Relaxed surfaces of NiTaHf (P4/mbm)

Miller indices refer to the conventional cell with roughly a = 6.3 Å, c = 5.0 Å. A slab's termination, or an adsorbate's site, needn't be the most stable one. Unless it was free, the lattice is the bulk crystal's, which may come from another functional.

A (211) slab (20 Hf, 20 Ni and 20 Ta atoms), relaxed in r2SCAN:
60
Lattice="8.0282 0 0 1.7979 10.0331 0 0 0 26.0495" pbc="T T F"
Ni 1.731 0.133 7.556
Ni 2.467 5.337 7.603
Hf 6.491 7.255 7.863
Ta 5.626 2.071 8.022
Hf 2.582 2.672 8.04
Hf 8.989 9.442 8.086
Ta 8.219 4.408 8.306
Ta 3.438 7.712 8.32
Ni 8.113 1.887 8.562
Hf 4.956 4.89 8.569
Ni 8.965 6.902 8.6
Ta 5.93 10.009 8.647
Ni 6.606 3.353 9.939
Ni 7.446 8.422 9.968
Hf 1.625 0.278 10.107
Ta 2.522 5.242 10.11
Ta 4.951 7.444 10.474
Ta 6.58 0.794 10.619
Hf 4.074 2.451 10.561
Hf 7.43 5.844 10.631
Ta 1.014 3.044 10.913
Hf 1.847 8.009 10.981
Ni 4.975 4.884 11.212
Ni 5.911 9.876 11.214
Ni 2.54 1.407 12.442
Ni 3.48 6.387 12.396
Hf 6.599 3.316 12.619
Ta 7.465 8.29 12.63
Ta 0.123 0.531 12.915
Hf 1.061 5.533 13.003
Hf 4.333 8.841 13.047
Ta 3.473 3.81 13.134
Hf 5.025 1.025 13.431
Ta 5.957 6.084 13.42
Ni 1.056 2.934 13.607
Ni 1.913 7.987 13.654
Ni 7.511 4.498 14.836
Ni 8.447 9.49 14.837
Ta 2.582 1.297 15.136
Hf 3.547 6.365 15.068
Ta 5.044 3.547 15.43
Hf 5.992 8.53 15.418
Hf 7.55 1.89 15.489
Ta 8.471 6.93 15.576
Hf 1.971 4.063 15.943
Ta 2.872 9.132 15.94
Ni 5.018 0.988 16.111
Ni 5.976 5.952 16.082
Ta 7.492 4.365 17.402
Ni 4.457 7.472 17.449
Ni 3.512 2.454 17.488
Hf 8.466 9.484 17.48
Ta 1.956 6.662 17.729
Ta 5.203 9.966 17.744
Hf 1.014 1.669 18.009
Ta 5.999 2.27 18.028
Hf 4.433 4.932 17.964
Hf 6.931 7.119 18.187
Ni 2.927 9.037 18.447
Ni 1.865 4.208 18.493

A (100) slab (16 Hf, 16 Ni and 16 Ta atoms), relaxed in r2SCAN:
48
Lattice="5.0009 0 0 0 12.5608 0 0 0 27.5608" pbc="T T F"
Ni 1.219 9.271 7.666
Ni 3.782 9.271 7.666
Hf 2.5 5.259 8.527
Hf 2.5 11.512 8.565
Ta 0 7.163 8.739
Ta 0 1.106 8.78
Hf 2.5 2.128 9.485
Ta 0 4.041 9.601
Hf 2.5 8.374 9.642
Ta 0 10.299 9.634
Ni 1.225 12.523 10.596
Ni 3.776 12.523 10.596
Ni 1.229 6.249 10.667
Ni 3.772 6.249 10.667
Ta 0 2.207 11.563
Hf 2.5 4.104 11.56
Ta 0 8.468 11.677
Hf 2.5 10.398 11.692
Hf 2.5 1.005 12.71
Ta 0 5.284 12.783
Hf 2.5 7.321 12.778
Ta 0 11.569 12.775
Ni 1.225 3.129 13.727
Ni 3.776 3.129 13.727
Ni 1.225 9.432 13.834
Ni 3.776 9.432 13.834
Ta 0 0.992 14.785
Hf 2.5 5.24 14.782
Ta 0 7.277 14.777
Hf 2.5 11.556 14.85
Hf 2.5 2.162 15.869
Ta 0 4.093 15.884
Hf 2.5 8.457 16
Ta 0 10.354 15.998
Ni 1.229 6.312 16.894
Ni 3.772 6.312 16.894
Ni 1.225 0.038 16.965
Ni 3.776 0.038 16.965
Ta 0 2.262 17.927
Hf 2.5 4.186 17.919
Ta 0 8.519 17.96
Hf 2.5 10.433 18.076
Ta 0 5.398 18.822
Ta 0 11.455 18.781
Hf 2.5 1.049 18.996
Hf 2.5 7.301 19.034
Ni 1.219 3.29 19.895
Ni 3.782 3.29 19.895

A (110) slab (12 Hf, 12 Ni and 12 Ta atoms), relaxed in r2SCAN with the first 12 atoms held:
36
Lattice="5.0009 0 0 0 8.8818 0 0 0 26.9384" pbc="T T F"
Ta 0 0.836 11.941
Ta 0 3.605 11.941
Hf 2.5 5.211 11.941
Hf 2.5 8.111 11.941
Ta 0 6.661 13.325
Hf 2.5 2.22 13.391
Ni 1.22 0 14.161
Ni 3.781 0 14.161
Ni 1.22 4.441 14.161
Ni 3.781 4.441 14.161
Hf 2.5 6.661 14.932
Ta 0 2.22 14.997
Hf 2.5 0.762 7.526
Hf 2.5 3.679 7.526
Ta 0 5.289 7.811
Ta 0 8.034 7.811
Ta 0 2.22 8.521
Hf 2.5 6.661 8.877
Ni 1.231 0.032 9.745
Ni 3.77 0.032 9.745
Ni 1.231 4.409 9.745
Ni 3.77 4.409 9.745
Hf 2.5 2.22 10.399
Ta 0 6.661 10.586
Hf 2.5 0.764 16.41
Hf 2.5 3.677 16.41
Ta 0 5.264 16.399
Ta 0 8.059 16.399
Ta 0 2.22 17.737
Hf 2.5 6.661 17.786
Ni 1.22 0.01 18.668
Ni 3.781 0.01 18.668
Ni 1.22 4.431 18.668
Ni 3.781 4.431 18.668
Ta 0 6.661 18.999
Hf 2.5 2.22 19.259

A (001) slab (12 Hf, 12 Ni and 12 Ta atoms), relaxed in r2SCAN with the first 12 atoms held:
36
Lattice="6.2804 0 0 0 6.2804 0 0 0 28.7223" pbc="T T F"
Hf 4.165 1.025 12.501
Hf 1.025 2.115 12.501
Hf 5.255 4.165 12.501
Hf 2.115 5.255 12.501
Ni 0 0 13.781
Ni 3.14 3.14 13.781
Ta 2.161 0.979 15.001
Ta 5.301 2.161 15.001
Ta 0.979 4.119 15.001
Ta 4.119 5.301 15.001
Ni 0 0 16.221
Ni 3.14 3.14 16.221
Hf 4.153 1.013 7.677
Hf 1.013 2.127 7.677
Hf 5.267 4.153 7.677
Hf 2.127 5.267 7.677
Ni 0 0 8.791
Ni 3.14 3.14 8.791
Ta 2.158 0.982 9.985
Ta 5.298 2.158 9.985
Ta 0.982 4.122 9.985
Ta 4.122 5.298 9.985
Ni 0 0 11.239
Ni 3.14 3.14 11.239
Hf 4.159 1.019 17.501
Hf 1.019 2.121 17.501
Hf 5.261 4.159 17.501
Hf 2.121 5.261 17.501
Ni 0 0 18.796
Ni 3.14 3.14 18.796
Ta 2.12 1.02 19.949
Ta 5.26 2.12 19.949
Ta 1.02 4.16 19.949
Ta 4.16 5.26 19.949
Ni 0 0 21.144
Ni 3.14 3.14 21.144

A (101) slab (12 Hf, 12 Ni and 12 Ta atoms), relaxed in r2SCAN:
36
Lattice="6.2804 0 0 0 8.0282 0 0 0 25.5169" pbc="T T F"
Hf 2.234 0.738 7.597
Ta 4.971 4.363 7.728
Ni 0.051 2.304 7.839
Ni 3.172 6.203 7.919
Hf 5.26 7.968 8.249
Ta 2.081 3.8 8.339
Ta 4.062 2.343 9.475
Hf 1.046 6.383 9.532
Ni 0.001 3.938 9.717
Ni 3.136 7.953 9.818
Ta 0.974 1.452 10.126
Hf 4.163 5.531 10.206
Ta 5.326 7.953 11.374
Hf 2.108 3.877 11.482
Ni 3.129 1.419 11.759
Ni 0.007 5.47 11.82
Hf 5.263 3.028 12.119
Ta 2.171 7.012 12.147
Hf 1.017 1.405 13.398
Ta 4.11 5.448 13.37
Ni 6.274 6.99 13.697
Ni 3.151 3.014 13.758
Hf 4.173 0.556 14.035
Ta 0.955 4.508 14.143
Hf 2.118 6.93 15.311
Ta 5.306 2.981 15.391
Ni 3.144 4.507 15.699
Ni -0.001 0.495 15.8
Ta 2.219 2.09 16.042
Hf 5.235 6.078 15.985
Ta 4.2 0.632 17.178
Hf 1.02 4.493 17.268
Ni 3.108 6.257 17.598
Ni 6.23 2.129 17.678
Ta 1.31 0.069 17.789
Hf 4.046 3.695 17.92

A (332) slab (36 Hf, 36 Ni and 36 Ta atoms), relaxed in r2SCAN:
108
Lattice="8.8818 0 0 0 17.4347 0 0 0 25.3556" pbc="T T F"
Hf 2.22 12.526 7.532
Ni 0.091 5.222 7.625
Ni 4.35 5.222 7.625
Hf 2.22 6.83 7.608
Ni 0.063 14.172 7.633
Ni 4.378 14.172 7.633
Hf 0.81 1.117 7.749
Hf 3.631 1.117 7.749
Ta 0.95 9.65 7.82
Ta 3.491 9.65 7.82
Ta 2.22 15.5 7.818
Ta 2.22 3.858 7.889
Ni 4.529 7.555 8.737
Ni 8.793 7.555 8.737
Ni 4.505 16.323 8.732
Ni 8.818 16.323 8.732
Hf 6.661 0.402 8.806
Hf 6.661 5.999 8.782
Hf 5.147 11.883 8.821
Hf 8.176 11.883 8.821
Ta 6.661 8.964 8.915
Ta 6.661 14.772 8.917
Ta 5.245 3.214 9.015
Ta 8.077 3.214 9.015
Ta 0.801 14.038 10.015
Ta 3.64 14.038 10.015
Ta 2.22 2.485 10.082
Hf 0.757 5.407 10.143
Hf 3.684 5.407 10.143
Ni 4.479 9.633 10.116
Ni 8.844 9.633 10.116
Hf 2.22 11.187 10.099
Ni 4.483 1.011 10.171
Ni 8.84 1.011 10.171
Ta 2.22 8.192 10.184
Hf 2.22 16.982 10.172
Ta 6.661 13.347 11.205
Hf 6.661 4.638 11.42
Ta 5.288 7.496 11.394
Ta 8.035 7.496 11.394
Hf 6.661 10.382 11.442
Ni 4.447 11.861 11.392
Ni 8.875 11.861 11.392
Hf 5.209 16.176 11.366
Hf 8.114 16.176 11.366
Ta 6.661 1.631 11.514
Ni 0.009 3.119 11.451
Ni 4.432 3.119 11.451
Ta 2.22 6.774 12.604
Ni 4.443 13.944 12.615
Ni 8.88 13.944 12.615
Hf 2.22 15.411 12.618
Ta 0.81 0.91 12.678
Ta 3.631 0.91 12.678
Hf 2.22 3.844 12.738
Ni 4.443 5.311 12.741
Ni 8.88 5.311 12.741
Hf 0.771 9.627 12.678
Hf 3.67 9.627 12.678
Ta 2.22 12.481 12.752
Ta 6.661 0.189 13.841
Hf 6.661 8.872 13.914
Hf 6.661 14.617 13.936
Ni 0.009 16.135 13.905
Ni 4.432 16.135 13.905
Hf 5.209 3.078 13.99
Hf 8.114 3.078 13.99
Ni 4.447 7.393 13.964
Ni 8.875 7.393 13.964
Ta 5.288 11.758 13.962
Ta 8.035 11.758 13.962
Ta 6.661 5.907 14.151
Ni 4.483 0.809 15.185
Ni 8.84 0.809 15.185
Hf 2.22 2.273 15.183
Ni 4.479 9.622 15.24
Ni 8.844 9.622 15.24
Ta 2.22 11.062 15.171
Hf 0.757 13.848 15.213
Hf 3.684 13.848 15.213
Ta 0.801 5.216 15.341
Ta 3.64 5.216 15.341
Hf 2.22 8.067 15.256
Ta 2.22 16.769 15.273
Ta 5.245 16.04 16.34
Ta 8.077 16.04 16.34
Ta 6.661 4.482 16.438
Ta 6.661 10.291 16.441
Hf 6.661 1.418 16.55
Hf 5.147 7.372 16.535
Hf 8.176 7.372 16.535
Ni 4.505 2.931 16.623
Ni 8.818 2.931 16.623
Ni 4.529 11.699 16.619
Ni 8.793 11.699 16.619
Hf 6.661 13.255 16.574
Ta 2.22 3.755 17.538
Ta 0.95 9.605 17.536
Ta 3.491 9.605 17.536
Ta 2.22 15.397 17.467
Hf 0.81 0.702 17.607
Hf 3.631 0.702 17.607
Ni 0.063 5.082 17.722
Ni 4.378 5.082 17.722
Hf 2.22 12.424 17.748
Ni 0.091 14.033 17.731
Ni 4.35 14.033 17.731
Hf 2.22 6.729 17.823

A (310) slab (24 Hf, 24 Ni and 24 Ta atoms), relaxed in r2SCAN:
72
Lattice="5.0009 0 0 0 19.8603 0 0 0 25.678" pbc="T T F"
Hf 2.5 6.343 7.643
Hf 2.5 9.688 7.592
Ni 1.174 11.987 7.834
Ni 3.827 11.987 7.834
Ta 0 16.558 7.805
Ta 0 19.601 7.807
Ni 1.27 2.04 7.874
Ni 3.731 2.04 7.874
Hf 2.5 14.277 8.208
Hf 2.5 17.725 8.151
Ta 0 4.259 8.446
Ta 0 7.8 8.395
Ta 0 10.231 9.469
Hf 2.5 0.35 9.581
Hf 2.5 3.591 9.6
Ta 0 13.505 9.578
Ni 1.227 5.964 9.829
Ni 3.774 5.964 9.829
Ni 1.23 15.922 9.809
Ni 3.771 15.922 9.809
Hf 2.5 8.358 10.11
Hf 2.5 11.621 10.138
Ta 0 18.365 10.126
Ta 0 1.716 10.197
Ta 0 4.186 11.495
Hf 2.5 14.179 11.465
Hf 2.5 17.537 11.541
Ta 0 7.585 11.579
Ni 1.222 9.939 11.833
Ni 3.779 9.939 11.833
Ni 1.216 0.017 11.902
Ni 3.784 0.017 11.902
Ta 0 12.283 12.044
Ta 0 15.644 12.148
Hf 2.5 2.328 12.193
Hf 2.5 5.653 12.168
Hf 2.5 8.249 13.51
Hf 2.5 11.574 13.485
Ta 0 18.119 13.53
Ta 0 1.619 13.634
Ni 1.222 3.963 13.845
Ni 3.779 3.963 13.845
Ni 1.216 13.885 13.776
Ni 3.784 13.885 13.776
Ta 0 6.317 14.099
Hf 2.5 16.226 14.137
Ta 0 9.716 14.183
Hf 2.5 19.583 14.213
Hf 2.5 2.281 15.54
Ta 0 12.186 15.481
Hf 2.5 5.545 15.568
Ta 0 15.398 15.552
Ni 1.227 7.939 15.849
Ni 3.774 7.939 15.849
Ni 1.23 17.841 15.869
Ni 3.771 17.841 15.869
Ta 0 0.397 16.1
Hf 2.5 10.311 16.078
Hf 2.5 13.552 16.097
Ta 0 3.671 16.209
Ta 0 9.643 17.232
Ta 0 6.102 17.283
Hf 2.5 16.037 17.527
Hf 2.5 19.485 17.47
Ni 1.174 1.915 17.844
Ni 3.827 1.915 17.844
Ni 1.27 11.862 17.804
Ni 3.731 11.862 17.804
Ta 0 14.161 17.871
Ta 0 17.205 17.873
Hf 2.5 7.559 18.035
Hf 2.5 4.214 18.086

A (210) slab (16 Hf, 16 Ni and 16 Ta atoms), relaxed in r2SCAN with the first 19 atoms held:
48
Lattice="5.0009 0 0 0 14.0434 0 0 0 25.805" pbc="T T F"
Hf 2.5 1.376 10.796
Ta 0 2.9 11.304
Ni 1.22 11.235 11.742
Ni 3.781 11.235 11.742
Ta 0 13.606 11.651
Ta 0 8.864 11.833
Ta 0 5.526 12.18
Hf 2.5 7.05 12.688
Ni 1.22 1.404 13.146
Ni 3.781 1.404 13.146
Hf 2.5 3.754 13.117
Hf 2.5 13.098 13.175
Hf 2.5 9.802 13.605
Ta 0 11.326 14.113
Ta 0 7.988 14.459
Ta 0 3.246 14.642
Ni 1.22 5.617 14.55
Ni 3.781 5.617 14.55
Ta 0 13.952 14.988
Hf 2.5 10.394 7.573
Ni 1.17 12.715 7.554
Ni 3.831 12.715 7.554
Hf 2.5 0.916 7.674
Hf 2.5 7.151 8.079
Ta 0 8.658 8.622
Ni 1.219 2.865 8.859
Ni 3.782 2.865 8.859
Ta 0 0.493 9.096
Ta 0 5.121 9.168
Ta 0 11.203 9.363
Hf 2.5 12.674 9.868
Ni 1.234 7.019 10.283
Ni 3.767 7.019 10.283
Hf 2.5 9.431 10.257
Hf 2.5 4.619 10.388
Hf 2.5 1.424 15.45
Ni 1.247 9.878 15.949
Ni 3.754 9.878 15.949
Hf 2.5 12.314 15.892
Hf 2.5 7.465 16.154
Hf 2.5 4.128 16.392
Ta 0 5.83 16.667
Ta 0 2.063 17.001
Ta 0 11.788 17.204
Ni 1.281 13.979 17.448
Ni 3.72 13.979 17.448
Ta 0 8.477 17.506
Hf 2.5 10.366 18.168

A (111) slab (32 Hf, 32 Ni and 32 Ta atoms), relaxed in r2SCAN:
96
Lattice="8.0282 0 0 1.7979 14.7984 0 0 0 28.2824" pbc="T T F"
Hf 8.052 0.923 7.686
Hf 1.554 3.347 7.705
Ni 4.152 2.653 8.297
Ta 6.59 3.46 8.254
Ni 6.707 6.058 8.345
Ni 3.466 13.578 8.335
Ni 1.236 9.977 8.377
Ta 3.502 11.061 8.417
Hf 4.127 5.222 8.618
Hf 9.048 12.671 8.62
Ta 5.666 0.553 9.218
Ta 1.078 5.698 9.306
Ta 2.651 7.987 9.317
Ta 5.952 12.991 9.295
Hf 2.567 0.946 9.608
Hf 7.477 8.377 9.589
Ni 5.031 7.421 9.849
Ni 7.387 11.002 9.859
Ni 2.543 3.644 10.009
Ni 1.878 14.728 10.009
Ta 8.137 2.574 10.223
Ta 5.014 10.015 10.308
Hf 4.986 2.922 10.826
Hf 6.576 5.374 10.773
Hf 1.836 10.372 10.824
Hf 3.479 12.768 10.856
Ta 3.49 5.707 11.405
Ta 8.372 13.079 11.418
Ni 1.021 4.637 11.648
Ni 3.497 8.371 11.636
Ni 5.939 12.041 11.65
Ni 6.607 0.941 11.659
Hf 1.006 7.337 11.895
Hf 5.941 14.72 11.888
Ta 5.911 7.725 12.42
Ta 7.444 10.029 12.424
Ta 1.03 0.329 12.463
Ta 2.56 2.635 12.451
Hf 7.453 3.045 13.073
Hf 4.317 10.46 13.126
Ni 5.01 1.999 13.345
Ni 7.46 5.704 13.319
Ni 1.892 9.406 13.345
Ni 4.363 13.109 13.362
Ta 5.017 4.679 13.504
Ta 1.889 12.066 13.519
Hf 1.893 5.004 14.13
Hf 3.492 7.42 14.134
Hf 6.815 12.39 14.148
Hf 6.616 0.008 14.152
Ta 3.492 0.333 14.779
Ta 8.418 7.744 14.763
Ni 3.499 3.013 14.937
Ni 5.944 6.701 14.92
Ni 8.415 10.404 14.938
Ni 2.847 14.106 14.963
Hf 1.056 1.967 15.209
Hf 5.99 9.35 15.156
Ta 5.949 2.377 15.832
Ta 7.479 4.682 15.819
Ta 2.863 9.781 15.858
Ta 4.396 12.084 15.862
Hf 4.366 5.09 16.395
Hf 9.3 12.473 16.387
Ni 7.488 0.375 16.635
Ni 1.902 4.07 16.623
Ni 4.368 7.769 16.633
Ni 6.81 11.439 16.646
Ta 1.935 6.731 16.865
Ta 6.817 14.103 16.877
Hf 6.827 7.042 17.426
Hf 3.523 2.09 17.456
Hf 8.471 9.438 17.458
Hf 3.73 14.436 17.509
Ta 5.293 9.795 17.975
Ta 0.372 2.438 18.059
Ni 5.966 1.368 18.274
Ni 8.429 5.082 18.273
Ni 2.92 8.808 18.423
Ni 5.276 12.389 18.433
Hf 5.942 4.066 18.675
Hf 2.83 11.433 18.693
Ta 4.355 6.818 18.987
Ta 7.656 11.823 18.966
Ta 9.229 14.112 18.976
Ta 2.843 4.459 19.064
Hf 1.259 7.139 19.662
Hf 6.18 14.588 19.664
Ni 6.841 6.232 19.948
Ta 6.805 8.749 19.865
Ni 9.071 9.833 19.905
Ni 3.6 13.752 19.937
Ta 1.919 1.552 20.029
Ni 4.357 2.359 19.985
Hf 6.955 1.665 20.578
Hf 8.485 4.089 20.596

A (221) slab (24 Hf, 24 Ni and 24 Ta atoms), relaxed in r2SCAN with the first 27 atoms held:
72
Lattice="8.8818 0 0 4.4409 10.9434 0 0 0 26.8659" pbc="T T F"
Ta 0.836 1.867 11.248
Ta 3.605 1.867 11.248
Hf 6.661 9.937 11.559
Ni 4.441 8.454 11.743
Ni 8.882 8.454 11.743
Ta 6.661 7 12.012
Hf 5.211 4.153 12.263
Hf 8.111 4.153 12.263
Ta 6.661 1.306 12.514
Ni 4.441 10.795 12.783
Ni 8.882 10.795 12.783
Hf 11.102 9.312 12.967
Ta 3.605 6.438 13.278
Ta 9.718 6.438 13.278
Hf 2.22 3.564 13.588
Ni 4.441 2.081 13.773
Ni 8.882 2.081 13.773
Ta 2.22 0.627 14.042
Hf 5.211 8.723 14.292
Hf 8.111 8.723 14.292
Ta 6.661 5.876 14.543
Ni 4.441 4.422 14.812
Ni 8.882 4.422 14.812
Hf 6.661 2.939 14.997
Ta 5.277 0.065 15.307
Ta 8.046 0.065 15.307
Hf 11.102 8.135 15.618
Hf 6.661 0.733 7.644
Ni 4.342 10.138 7.744
Ni 8.981 10.138 7.744
Ta 11.102 8.783 8.145
Hf 3.636 6.021 8.369
Hf 9.687 6.021 8.369
Ni 4.436 1.677 8.673
Ni 8.887 1.677 8.673
Hf 2.22 0.082 8.84
Ta 2.22 2.972 8.779
Ta 5.265 8.268 9.318
Ta 8.058 8.268 9.318
Hf 6.661 5.447 9.494
Ni 4.486 3.905 9.596
Ni 8.836 3.905 9.596
Ta 6.661 2.42 9.98
Hf 9.64 10.565 10.218
Hf 12.565 10.565 10.218
Ta 11.102 7.663 10.492
Ni 4.48 6.211 10.759
Ni 8.843 6.211 10.759
Hf 2.22 4.748 10.951
Ni 4.476 6.675 15.794
Ni 8.847 6.675 15.794
Ta 2.22 5.224 16.062
Hf 3.683 2.301 16.35
Hf 9.64 2.301 16.35
Ta 6.661 10.454 16.637
Ni 4.421 8.979 16.883
Ni 8.902 8.979 16.883
Ta 5.244 4.611 17.208
Ta 8.079 4.611 17.208
Hf 6.661 7.411 17.184
Hf 6.661 1.895 17.781
Ni 4.584 0.343 17.94
Ni 8.739 0.343 17.94
Ta 11.102 9.832 17.906
Hf 3.653 6.818 18.266
Hf 9.669 6.818 18.266
Ta 2.22 4.121 18.417
Ni 4.365 2.804 18.82
Ni 8.958 2.804 18.82
Hf 2.22 1.245 19.028
Ta 5.369 9.486 19.06
Ta 7.953 9.486 19.06

A (201) slab (16 Hf, 16 Ni and 16 Ta atoms), relaxed in r2SCAN:
48
Lattice="6.2804 0 0 0 11.8101 0 0 0 24.6361" pbc="T T F"
Ni 6.212 3.209 7.744
Ni 3.209 9.114 7.744
Ta 1.999 4.649 7.843
Ta 1.142 10.554 7.843
Hf 2.179 1.581 7.954
Hf 0.961 7.486 7.954
Hf 5.359 0.965 8.731
Hf 4.061 6.87 8.731
Ni 6.169 5.327 8.924
Ni 3.252 11.232 8.924
Ta 4.093 3.682 9.223
Ta 5.327 9.587 9.223
Ta 0.98 3.099 10.114
Ta 2.16 9.004 10.114
Ni 3.188 1.528 10.31
Ni 6.233 7.433 10.31
Hf 2.081 5.821 10.567
Hf 1.059 11.727 10.567
Hf 5.245 5.242 11.452
Hf 4.175 11.147 11.452
Ni 3.14 3.586 11.654
Ni 0 9.491 11.654
Ta 5.331 2.051 11.779
Ta 4.09 7.956 11.779
Ta 2.19 1.409 12.857
Ta 0.95 7.315 12.857
Ni 3.14 5.779 12.982
Ni 0 11.684 12.982
Hf 1.035 4.124 13.184
Hf 2.105 10.029 13.184
Hf 4.2 3.544 14.069
Hf 5.221 9.449 14.069
Ni 0.048 1.933 14.326
Ni 3.093 7.838 14.326
Ta 4.121 0.362 14.522
Ta 5.3 6.267 14.522
Ta 2.187 5.684 15.414
Ta 0.953 11.589 15.414
Ni 0.112 4.039 15.712
Ni 3.029 9.944 15.712
Hf 2.219 2.495 15.906
Hf 0.921 8.4 15.906
Hf 5.319 1.88 16.682
Hf 4.101 7.785 16.682
Ta 4.282 4.717 16.793
Ta 5.139 10.622 16.793
Ni 3.072 0.252 16.892
Ni 0.069 6.157 16.892

A (112) slab (20 Hf, 20 Ni and 20 Ta atoms), relaxed in r2SCAN:
60
Lattice="8.8818 0 0 0 10.1929 0 0 0 25.138" pbc="T T F"
Hf 2.22 7.009 7.656
Ta 2.22 1.673 7.839
Ni 0.091 2.946 8.175
Ni 4.35 2.946 8.175
Hf 5.141 5.606 8.223
Hf 8.181 5.606 8.223
Ni 0.063 8.216 8.233
Ni 4.378 8.216 8.233
Ta 5.242 0.381 8.381
Ta 8.08 0.381 8.381
Hf 2.22 4.39 9
Ta 2.22 9.535 9.071
Hf 6.661 2.951 9.507
Ta 6.661 8.112 9.526
Ta 0.815 6.86 10.334
Ta 3.626 6.86 10.334
Hf 0.749 1.777 10.447
Hf 3.692 1.777 10.447
Ni 4.493 4.321 10.371
Ni 8.83 4.321 10.371
Ni 4.45 9.384 10.421
Ni 8.873 9.384 10.421
Ta 6.661 5.692 10.915
Hf 6.661 0.501 11.159
Ta 2.22 4.184 11.892
Hf 2.22 9.355 11.961
Ni 4.464 5.516 12.48
Ni 8.859 5.516 12.48
Ta 5.313 2.972 12.569
Ta 8.01 2.972 12.569
Hf 5.214 8.069 12.569
Hf 8.109 8.069 12.569
Ni 4.464 0.429 12.658
Ni 8.859 0.429 12.658
Ta 2.22 1.76 13.246
Hf 2.22 6.782 13.177
Hf 6.661 5.443 13.979
Ta 6.661 0.253 14.223
Hf 0.749 4.168 14.691
Hf 3.692 4.168 14.691
Ni 4.45 6.754 14.717
Ni 8.873 6.754 14.717
Ni 4.493 1.624 14.767
Ni 8.83 1.624 14.767
Ta 0.815 9.278 14.804
Ta 3.626 9.278 14.804
Hf 6.661 2.993 15.631
Ta 6.661 8.025 15.612
Hf 2.22 1.555 16.138
Ta 2.22 6.603 16.067
Ta 5.242 5.563 16.757
Ta 8.08 5.563 16.757
Hf 5.141 0.338 16.915
Hf 8.181 0.338 16.915
Ni 0.063 7.921 16.905
Ni 4.378 7.921 16.905
Ni 0.091 2.999 16.963
Ni 4.35 2.999 16.963
Ta 2.22 4.272 17.299
Hf 2.22 9.128 17.482

A (210) slab (32 Hf, 32 Ni and 32 Ta atoms), relaxed in r2SCAN:
96
Lattice="5.0009 0 0 0 28.0867 0 0 0 26.2923" pbc="T T F"
Hf 2.5 24.428 7.565
Ni 1.167 26.736 7.578
Ni 3.834 26.736 7.578
Hf 2.5 0.869 7.712
Hf 2.5 21.158 8.036
Hf 2.5 6.369 8.218
Ta 0 22.688 8.585
Ta 0 8.249 8.827
Ni 1.288 17.096 8.756
Ni 3.713 17.096 8.756
Ni 1.233 2.783 8.922
Ni 3.768 2.783 8.922
Ta 0 14.942 9.114
Ta 0 19.285 9.079
Ta 0 0.444 9.153
Ta 0 4.969 9.174
Ta 0 25.224 9.387
Ta 0 10.903 9.578
Hf 2.5 12.734 9.774
Hf 2.5 26.683 9.904
Hf 2.5 9.306 10.143
Hf 2.5 23.478 10.245
Ni 1.232 21.105 10.286
Ni 3.769 21.105 10.286
Ni 1.25 6.876 10.427
Ni 3.751 6.876 10.427
Hf 2.5 18.721 10.357
Hf 2.5 4.458 10.541
Hf 2.5 15.493 10.697
Hf 2.5 1.304 10.894
Ta 0 16.975 11.162
Ta 0 2.812 11.349
Ta 0 13.665 11.375
Ni 1.248 11.248 11.641
Ni 3.752 11.248 11.641
Ta 0 27.599 11.726
Ta 0 8.831 11.796
Ta 0 22.928 11.812
Ni 1.223 25.268 11.787
Ni 3.778 25.268 11.787
Ta 0 19.573 12.135
Ta 0 5.453 12.326
Hf 2.5 21.1 12.64
Hf 2.5 7.019 12.776
Hf 2.5 13.201 12.984
Ni 1.203 15.483 13.036
Ni 3.798 15.483 13.036
Hf 2.5 17.799 13.077
Hf 2.5 27.14 13.216
Ni 1.203 1.369 13.256
Ni 3.798 1.369 13.256
Hf 2.5 3.651 13.309
Hf 2.5 9.834 13.516
Hf 2.5 23.839 13.652
Ta 0 11.399 13.966
Ta 0 25.366 14.157
Ta 0 8.021 14.496
Ni 1.223 19.671 14.505
Ni 3.778 19.671 14.505
Ta 0 22.01 14.48
Ta 0 17.34 14.566
Ni 1.248 5.604 14.652
Ni 3.752 5.604 14.652
Ta 0 3.187 14.918
Ta 0 14.04 14.943
Ta 0 27.963 15.131
Hf 2.5 15.548 15.399
Hf 2.5 1.359 15.596
Hf 2.5 12.394 15.751
Ni 1.25 9.976 15.865
Ni 3.751 9.976 15.865
Hf 2.5 26.218 15.935
Hf 2.5 21.461 16.047
Ni 1.232 23.834 16.006
Ni 3.769 23.834 16.006
Hf 2.5 7.546 16.149
Hf 2.5 18.255 16.389
Hf 2.5 4.118 16.519
Ta 0 5.949 16.714
Ta 0 19.714 16.905
Ta 0 11.883 17.118
Ta 0 16.408 17.139
Ta 0 1.91 17.178
Ta 0 25.654 17.213
Ni 1.233 14.069 17.371
Ni 3.768 14.069 17.371
Ta 0 8.603 17.466
Ni 1.288 27.843 17.536
Ni 3.713 27.843 17.536
Ta 0 22.251 17.708
Hf 2.5 10.483 18.075
Hf 2.5 23.781 18.256
Hf 2.5 15.983 18.581
Ni 1.167 18.203 18.714
Ni 3.834 18.203 18.714
Hf 2.5 20.511 18.727
